Relaxed crystal structures

MoTeO6 (R-3), relaxed in r2SCANh:
{"group": "R-3", "cell": {"a": 5.043, "c": 13.058}, "sites": [["Mo", "3a", 0, 0, 0], ["Te", "3b", 0, 0, 0.5], ["O", "18f", 0.0002, 0.3966, 0.7495]]}

Ni2MoO6 (P42/mnm), relaxed in r2SCAN+U:
{"group": "P4_2/mnm", "cell": {"a": 4.566, "c": 8.63}, "sites": [["Ni", "4e", 0, 0, 0.3343], ["Mo", "2a", 0, 0, 0], ["O", "4f", 0.3049, 0.3049, 0], ["O", "8j", 0.3081, 0.3081, 0.3347]]}

Cu2MoO6 (P42/mnm), relaxed in r2SCAN+U:
{"group": "P4_2/mnm", "cell": {"a": 4.547, "c": 8.839}, "sites": [["Cu", "4e", 0, 0, 0.3356], ["Mo", "2a", 0, 0, 0], ["O", "4f", 0.3009, 0.3009, 0], ["O", "8j", 0.304, 0.304, 0.3391]]}

Cu2MoO6 (P42/mnm), no spin, relaxed in r2SCAN+U:
{"group": "P4_2/mnm", "cell": {"a": 4.63, "c": 8.622}, "sites": [["Cu", "4e", 0, 0, 0.3354], ["Mo", "2a", 0, 0, 0], ["O", "4f", 0.3035, 0.3035, 0], ["O", "8j", 0.3131, 0.3131, 0.3323]]}

Ni2MoO6 (P321), relaxed in r2SCAN+U:
{"group": "P321", "cell": {"a": 8.377, "c": 4.404}, "sites": [["Ni", "3e", 0.3524, 0, 0], ["Ni", "3f", 0.6849, 0, 0.5], ["Mo", "1a", 0, 0, 0], ["Mo", "2d", "1/3", "2/3", 0.4973], ["O", "6g", 0.1129, 0.8954, 0.7549], ["O", "6g", 0.4173, 0.5321, 0.7369], ["O", "6g", 0.2175, 0.7724, 0.2694]]}

Ni2MoO6 (Pbcn), relaxed in r2SCAN+U:
{"group": "Pbcn", "cell": {"a": 4.434, "b": 16.574, "c": 4.821}, "sites": [["Ni", "4c", 0, 0.0558, 0.25], ["Mo", "4c", 0, 0.3875, 0.25], ["Ni", "4c", 0, 0.7198, 0.25], ["O", "8d", 0.2822, 0.1377, 0.4251], ["O", "8d", 0.261, 0.4583, 0.4002], ["O", "8d", 0.2538, 0.7946, 0.4295]]}

Ni2MoO6 (Pbcn), relaxed in r2SCAN+U:
{"group": "Pbcn", "cell": {"a": 13.523, "b": 5.727, "c": 4.927}, "sites": [["Mo", "4c", 0, 0.183, 0.25], ["Ni", "8d", 0.1721, 0.3452, 0.7593], ["O", "8d", 0.0867, 0.3735, 0.4087], ["O", "8d", 0.0755, 0.1081, 0.939], ["O", "8d", 0.2575, 0.1157, 0.5997]]}

Ni2MoO6 (Pbcn), relaxed in r2SCAN+U:
{"group": "Pbcn", "cell": {"a": 4.436, "b": 16.754, "c": 4.887}, "sites": [["Ni", "4c", 0, 0.0408, 0.25], ["Ni", "4c", 0, 0.3917, 0.25], ["Mo", "4c", 0, 0.6975, 0.25], ["O", "8d", 0.2518, 0.1241, 0.4068], ["O", "8d", 0.2737, 0.467, 0.4299], ["O", "8d", 0.2721, 0.7879, 0.4356]]}

Ni2MoO6 (P-31m), relaxed in r2SCAN+U:
{"group": "P-31m", "cell": {"a": 4.825, "c": 8.683}, "sites": [["Ni", "2c", "1/3", "2/3", 0], ["Ni", "2d", "1/3", "2/3", 0.5], ["Mo", "2e", 0, 0, 0.241], ["O", "6k", 0.3191, 0, 0.1329], ["O", "6k", 0.3458, 0, 0.6143]]}
